Relaxed structures from a DFT study of N on O's site in amorphous InGaZnO4

They can include metastable forms and reference structures, such as a clean host or a free molecule. Learned potentials proposed many of the starting structures, and made any amorphous part.

A periodic cell (Ga24In24NO95Zn24, charge -1), relaxed in HSE06:
168
Lattice="12.855 0 0 0 12.855 0 0 0 12.855" pbc="T T T"
O 5.511 7.51 0.151
O 11.278 8.638 0.301
O 8.284 7.4 0.393
O 0.857 7.732 0.352
In 2.849 7.931 0.42
O 2.999 9.991 0.543
Zn 4.778 10.786 0.882
In 7.952 11.536 0.94
O 0.798 3.996 0.959
O 0.209 11.002 1.022
Zn 7.981 3.352 1.113
Zn 11.225 10.434 1.123
Ga 5.863 0.736 1.157
In 5.188 5.792 1.326
Ga 6.697 8.557 1.252
Zn 0.659 0.452 1.487
Ga 10.282 1.05 1.506
In 11.659 4.138 1.454
O 11.149 6.064 1.514
Zn 2.397 3.117 1.615
O 9.878 2.883 1.729
Zn 12.379 7.471 1.692
O 4.374 1.694 1.813
O 6.675 4.548 1.921
Zn 9.385 6.67 1.875
O 8.077 9.671 1.955
O 7.002 1.921 2.122
O 3.544 6.935 2.076
O 6.187 12.025 2.094
O 2.24 12.242 2.108
O 5.36 9.496 2.303
O 11.806 0.576 2.399
O 9.073 12.808 2.399
O 3.745 4.305 2.522
O 6.356 7.068 2.823
In 1.32 10.531 2.776
O 1.546 1.863 2.917
O 10.574 10.513 2.984
In 5.499 3.095 3.051
O 0.276 8.557 3.153
In 3.257 0.697 3.313
O 8.944 5.235 3.351
Ga 3.065 5.706 3.428
O 9.919 7.846 3.386
Ga 9.101 9.466 3.436
Zn 4.679 8.17 3.546
Zn 7.903 0.949 3.629
O 11.805 3.826 3.571
O 1.29 6.051 3.683
Ga 7.161 5.656 3.764
O 2.708 9.339 3.771
In 6.203 10.842 3.808
Zn 9.871 3.166 3.915
Zn 10.836 12.34 3.854
Zn 11.746 9.428 4.159
Ga 1.665 7.873 4.285
O 12.832 11.157 4.335
In 0.003 1.904 4.355
O 4.283 12.056 4.419
Ga 0.077 4.942 4.542
O 4.399 2.041 4.586
O 5.935 4.528 4.565
O 10.849 1.464 4.713
O 8.183 2.579 4.689
O 3.542 6.948 4.744
In 9.945 6.375 4.846
O 7.961 9.886 4.792
O 6.95 12.598 4.922
O 5.316 9.415 5.118
Zn 3.598 10.399 5.167
O 0.973 3.57 5.35
O 11.924 6.155 5.414
O 7.849 6.665 5.431
O 10.083 11.829 5.748
In 5.197 0.514 5.805
Zn 4.759 3.673 5.841
O 10.954 8.883 5.806
O 0.785 0.634 5.87
Ga 0.557 11.709 5.982
O 1.274 8.097 6.068
In 6.972 8.557 6.158
Zn 8.168 11.985 6.323
O 2.186 10.963 6.367
Zn 10.444 0.966 6.549
O 9.733 4.988 6.491
O 3.415 4.756 6.578
Zn 12.329 7.718 6.619
In 7.739 2.627 6.694
Ga 10.692 10.431 6.751
In 3.884 6.8 6.877
O 5.63 2.307 6.974
Ga 1.859 3.841 6.964
Ga 8.161 5.734 7.126
O 5.896 7.046 7.222
Ga 2 9.366 7.194
N 8.617 0.84 7.355
O 12.354 10.97 7.369
Zn 11.431 5.216 7.532
O 3.829 9.048 7.471
O 7.119 10.349 7.497
O 11.791 1.835 7.647
O 4.633 12.66 7.655
Zn 0.789 1.143 7.826
O 2.415 2.296 7.821
O 0.587 4.854 7.799
O 7.478 4.249 8.035
O 8.372 7.271 8.117
O 11.587 7.059 8.203
In 5.122 10.708 8.214
O 9.762 10.02 8.266
In 4.311 1.847 8.588
O 2.85 6.792 8.682
O 1.241 9.166 8.799
Zn 6.655 7.2 9.028
In 10.05 8.025 9.123
Ga 8.596 0.975 9.197
Ga 11.418 2.647 9.21
Ga 8.232 10.614 9.182
O 1.009 12.558 9.235
O 11.155 4.457 9.353
In 1.19 5.896 9.46
In 12.663 10.536 9.52
In 3.134 8.606 9.738
Zn 2.753 12.048 9.728
O 3.818 10.539 9.838
O 6.966 1.647 9.867
O 4.753 3.443 9.926
O 6.482 11.197 9.873
O 9.84 2.07 9.964
In 6.83 3.779 10.097
O 5.391 8.185 10.103
O 8.937 12.191 10.054
O 0.042 2.133 10.187
O 4.075 0.663 10.323
O 8.299 9.145 10.396
O 6.638 5.867 10.549
O 11.304 9.079 10.492
O 1.916 4.417 10.741
O 11.804 12.026 10.81
Ga 11.19 5.476 10.889
O 12.69 6.565 10.89
In 6.082 0.039 10.985
Ga 0.293 0.431 10.954
O 9.777 6.665 10.952
Zn 6.351 9.55 11.044
Ga 3.587 3.919 11.278
O 0.923 9.728 11.269
Ga 5.053 6.743 11.353
O 3.235 7.326 11.365
Ga 10.133 12.294 11.477
O 1.967 12.369 11.706
Zn 9.777 2.758 11.776
Ga 12.627 8.296 11.761
In 0.613 3.235 11.904
Zn 8.164 5.942 11.858
O 8.135 3.906 11.98
In 9.55 8.748 12.045
Ga 3.29 0.765 12.085
O 11.327 4.028 12.096
O 4.587 5.094 12.257
O 2.93 2.526 12.394
O 10.102 0.948 12.536
O 0.304 1.272 12.636
Ga 1.543 10.787 12.609
O 7.208 0.372 12.676
O 9.694 10.934 12.69
O 4.675 12.637 12.742
O 6.508 10.117 12.811
